Relaxed structures: Pbcn MgNb2O6(100) on Pca21 HfO2(210)

2 cells of MgNb2O6(100) on 1 of HfO2(210), with [001] along [001]; the film is strained by +0.4% and −0.5% in the plane and +0.2% along its normal. The learned potential PET-MAD placed the film on the substrate, for up to three pairs of terminations. DFT then relaxed up to 6 Å on each side of the interface, with the rest of the substrate held and the rest of the film rigid, and the same atoms of each slab alone.

The strained slab of Pbcn MgNb2O6(100) alone (12 Mg, 24 Nb and 72 O atoms), relaxed in r2SCAN+rVV10:
108
Lattice="5.0371 0 0 0 11.3077 0 0 0 33.6" pbc="T T F"
Mg 3.412 1.539 6.787
Mg 3.412 7.193 6.787
O 2.591 5.492 7.17
O 2.591 11.146 7.17
O 0.052 0.795 7.324
O 0.052 6.449 7.324
O 2.047 2.697 7.41
O 4.462 3.355 7.359
O 2.047 8.351 7.41
O 4.462 9.009 7.359
Nb 3.104 4.243 8.326
Nb 3.104 9.897 8.326
Nb 0.618 2.025 8.482
Nb 0.618 7.679 8.482
O 1.459 3.844 9.548
O 1.459 9.498 9.548
O 3.99 2.342 9.625
O 3.99 7.995 9.625
O 1.533 0.94 9.804
O 4.032 5.19 9.772
O 1.533 6.594 9.804
O 4.032 10.844 9.772
Nb 3.161 1.269 11.001
Nb 0.63 4.846 10.997
Nb 3.161 6.923 11.001
Nb 0.63 10.499 10.997
O 4.785 0.814 11.909
O 2.264 5.291 11.908
O 4.785 6.468 11.909
O 2.264 10.945 11.908
O 2.352 2.408 12.136
O 4.868 3.694 12.137
O 2.352 8.062 12.136
O 4.868 9.348 12.137
Mg 0.65 2.112 13.256
Mg 3.167 3.993 13.255
Mg 0.65 7.766 13.256
Mg 3.167 9.647 13.255
O 3.984 2.409 14.375
O 1.467 3.697 14.374
O 3.984 8.063 14.375
O 1.467 9.351 14.374
O 1.551 0.818 14.604
O 4.07 5.289 14.603
O 1.551 6.472 14.604
O 4.07 10.943 14.603
Nb 3.176 1.272 15.517
Nb 0.656 4.833 15.515
Nb 3.176 6.926 15.517
Nb 0.656 10.487 15.515
O 4.831 0.928 16.715
O 2.312 5.177 16.713
O 4.831 6.582 16.715
O 2.312 10.831 16.713
O 2.313 2.349 16.891
O 4.831 3.755 16.887
O 2.313 8.003 16.891
O 4.831 9.409 16.887
Nb 0.658 2.006 18.088
Nb 3.175 4.099 18.085
Nb 0.658 7.66 18.088
Nb 3.175 9.753 18.085
O 4.071 2.463 18.999
O 1.551 3.643 18.999
O 4.071 8.117 18.999
O 1.551 9.297 18.999
O 1.469 0.87 19.228
O 3.985 5.233 19.228
O 1.469 6.524 19.228
O 3.985 10.887 19.228
Mg 3.171 1.167 20.347
Mg 0.65 4.939 20.348
Mg 3.171 6.821 20.347
Mg 0.65 10.593 20.348
O 4.87 0.865 21.469
O 2.353 5.24 21.467
O 4.87 6.519 21.469
O 2.353 10.893 21.467
O 2.266 2.465 21.692
O 4.786 3.642 21.693
O 2.266 8.119 21.692
O 4.786 9.295 21.693
Nb 0.644 2.01 22.602
Nb 3.151 4.085 22.606
Nb 0.644 7.664 22.602
Nb 3.151 9.739 22.606
O 4.048 2.333 23.798
O 1.508 3.746 23.836
O 4.048 7.987 23.798
O 1.508 9.4 23.836
O 1.469 0.947 23.98
O 1.469 6.601 23.98
O 3.976 5.077 24.06
O 3.976 10.731 24.06
Nb 3.142 1.249 25.126
Nb 3.142 6.903 25.126
Nb 0.594 4.695 25.288
Nb 0.594 10.349 25.288
O 4.58 0.59 26.188
O 1.955 5.584 26.244
O 4.58 6.244 26.188
O 1.955 11.238 26.244
O 2.583 2.487 26.279
O 2.583 8.14 26.279
O 0.088 3.458 26.458
O 0.088 9.111 26.458
Mg 0.902 1.755 26.795
Mg 0.902 7.409 26.795
